Relaxed structures: CaFePN

Films of CaFePN with (100) faces were cut to different thicknesses. Each has the bulk's composition, and bare surfaces. Indices refer to the conventional cell of the ordered crystal (P4/nmm). The in-plane lattice was held at the bulk's, and all atoms relaxed.

The (100) surface of CaFePN (P4/nmm), 3.6 Å film, spin-polarized, relaxed in PBEsol:
8
Lattice="3.6328 0 0 0 7.9633 0 0 0 14.8165" pbc="T T F"
P 1.816 6.647 6.422
Fe 0 7.858 6.636
Ca 1.816 2.793 6.686
N 1.816 5.045 6.701
N 0 2.918 8.116
Ca 0 5.17 8.13
Fe 1.816 0.105 8.18
P 0 1.316 8.395

The (100) surface of CaFePN (P4/nmm), 3.6 Å film, spin-polarized, relaxed in r2SCAN (doubtful):
8
Lattice="3.6479 0 0 0 8.0053 0 0 0 14.8165" pbc="T T F"
P 1.824 6.66 6.373
Fe 0 7.902 6.642
Ca 1.824 2.817 6.7
N 1.824 5.064 6.675
N 0 2.942 8.142
Ca 0 5.188 8.117
Fe 1.824 0.103 8.175
P 0 1.345 8.443

The (100) surface of CaFePN (P4/nmm), 5.4 Å film, spin-polarized, relaxed in PBEsol:
12
Lattice="3.6328 0 0 0 7.9633 0 0 0 16.6329" pbc="T T F"
P 1.816 6.661 6.416
Ca 1.816 2.875 6.643
N 1.816 5.072 6.64
Fe 0 7.874 6.665
Fe 1.816 0.066 8.316
P 0 1.296 8.316
N 0 2.945 8.316
Ca 0 5.257 8.316
Ca 1.816 2.875 9.99
N 1.816 5.072 9.993
Fe 0 7.874 9.968
P 1.816 6.661 10.217

The (100) surface of CaFePN (P4/nmm), 5.4 Å film, spin-polarized, relaxed in r2SCAN:
12
Lattice="3.6479 0 0 0 8.0053 0 0 0 16.6329" pbc="T T F"
P 1.824 6.678 6.388
Ca 1.824 2.894 6.618
N 1.824 5.098 6.628
Fe 0 7.917 6.659
Fe 1.824 0.07 8.316
P 0 1.323 8.316
N 0 2.962 8.316
Ca 0 5.283 8.316
Ca 1.824 2.894 10.015
N 1.824 5.098 10.005
Fe 0 7.917 9.974
P 1.824 6.678 10.245

The (100) surface of CaFePN (P4/nmm), 7.3 Å film, spin-polarized, relaxed in PBEsol:
16
Lattice="3.6328 0 0 0 7.9633 0 0 0 18.4494" pbc="T T F"
P 1.816 6.646 6.482
Fe 0 7.853 6.562
Ca 1.816 2.815 6.67
N 1.816 5.05 6.705
P 0 1.174 8.303
N 0 2.828 8.252
Ca 0 5.183 8.301
Fe 1.816 7.953 8.294
Ca 1.816 2.78 10.149
P 1.816 6.79 10.146
Fe 0 0.011 10.155
N 1.816 5.135 10.198
N 0 2.913 11.745
Ca 0 5.149 11.78
Fe 1.816 0.111 11.887
P 0 1.317 11.967

The (100) surface of CaFePN (P4/nmm), 7.3 Å film, spin-polarized, relaxed in r2SCAN (doubtful):
16
Lattice="3.6479 0 0 0 8.0053 0 0 0 18.4494" pbc="T T F"
P 1.824 6.617 6.398
N 1.824 5.032 6.645
Ca 1.824 2.815 6.666
Fe 0 7.844 6.669
Fe 1.824 0.013 8.303
N 0 2.894 8.275
Ca 0 5.201 8.251
P 0 1.268 8.357
P 1.824 6.738 10.093
Fe 0 7.992 10.147
Ca 1.824 2.805 10.198
N 1.824 5.111 10.174
Fe 1.824 0.161 11.78
N 0 2.973 11.804
Ca 0 5.19 11.783
P 0 1.388 12.052
